Relaxed crystal structures

Li4CrBr6F (F-43m), relaxed in r2SCAN+U:
{"group": "F-43m", "cell": {"a": 10.661}, "sites": [["Li", "16e", 0.352, 0.352, 0.352], ["Cr", "4a", 0, 0, 0], ["Br", "24f", 0.2369, 0, 0], ["F", "4c", 0.25, 0.25, 0.25]]}

Rb2CrBr2Cl2 (Cmce), relaxed in r2SCAN+U:
{"group": "Cmce", "cell": {"a": 16.629, "b": 7.273, "c": 7.272}, "sites": [["Rb", "8d", 0.3652, 0, 0], ["Cr", "4a", 0, 0, 0], ["Br", "8d", 0.1568, 0, 0], ["Cl", "8f", 0, 0.2327, 0.2327]]}

Cs2AgCrBr6 (Fm-3m), relaxed in r2SCAN+U:
{"group": "Fm-3m", "cell": {"a": 10.787}, "sites": [["Cs", "8c", 0.25, 0.25, 0.25], ["Ag", "4b", 0.5, 0.5, 0.5], ["Cr", "4a", 0, 0, 0], ["Br", "24e", 0.2365, 0, 0]]}

Tl2CuCrBr6 (Fm-3m), relaxed in r2SCAN+U:
{"group": "Fm-3m", "cell": {"a": 10.32}, "sites": [["Tl", "8c", 0.25, 0.25, 0.25], ["Cu", "4b", 0.5, 0.5, 0.5], ["Cr", "4a", 0, 0, 0], ["Br", "24e", 0.2469, 0, 0]]}

CsNiCrBr6 (F-43m), relaxed in r2SCAN+U:
{"group": "F-43m", "cell": {"a": 10.308}, "sites": [["Cs", "4c", 0.25, 0.25, 0.25], ["Ni", "4b", 0.5, 0.5, 0.5], ["Cr", "4a", 0, 0, 0], ["Br", "24f", 0.2484, 0, 0]]}

CrBr3 (Pm-3m), relaxed in r2SCAN+U:
{"group": "Pm-3m", "cell": {"a": 5.06}, "sites": [["Cr", "1a", 0, 0, 0], ["Br", "3d", 0.5, 0, 0]]}

Cu4CrBr7 (F-43m), relaxed in r2SCAN+U:
{"group": "F-43m", "cell": {"a": 10.962}, "sites": [["Cu", "16e", 0.3771, 0.3771, 0.3771], ["Cr", "4a", 0, 0, 0], ["Br", "24f", 0.2419, 0, 0], ["Br", "4c", 0.25, 0.25, 0.25]]}

Cu4CrTeBr6 (I-4m2), relaxed in r2SCAN+U:
{"group": "I-4m2", "cell": {"a": 7.491, "c": 12.54}, "sites": [["Cu", "8i", 0.2482, 0, 0.6235], ["Cr", "2a", 0, 0, 0], ["Te", "2c", 0, 0.5, 0.25], ["Br", "4e", 0, 0, 0.2598], ["Br", "8g", 0.2431, 0.2431, 0]]}

Cu4CrBr6Cl (F-43m), relaxed in r2SCAN+U:
{"group": "F-43m", "cell": {"a": 10.843}, "sites": [["Cu", "16e", 0.3724, 0.3724, 0.3724], ["Cr", "4a", 0, 0, 0], ["Br", "24f", 0.2417, 0, 0], ["Cl", "4c", 0.25, 0.25, 0.25]]}
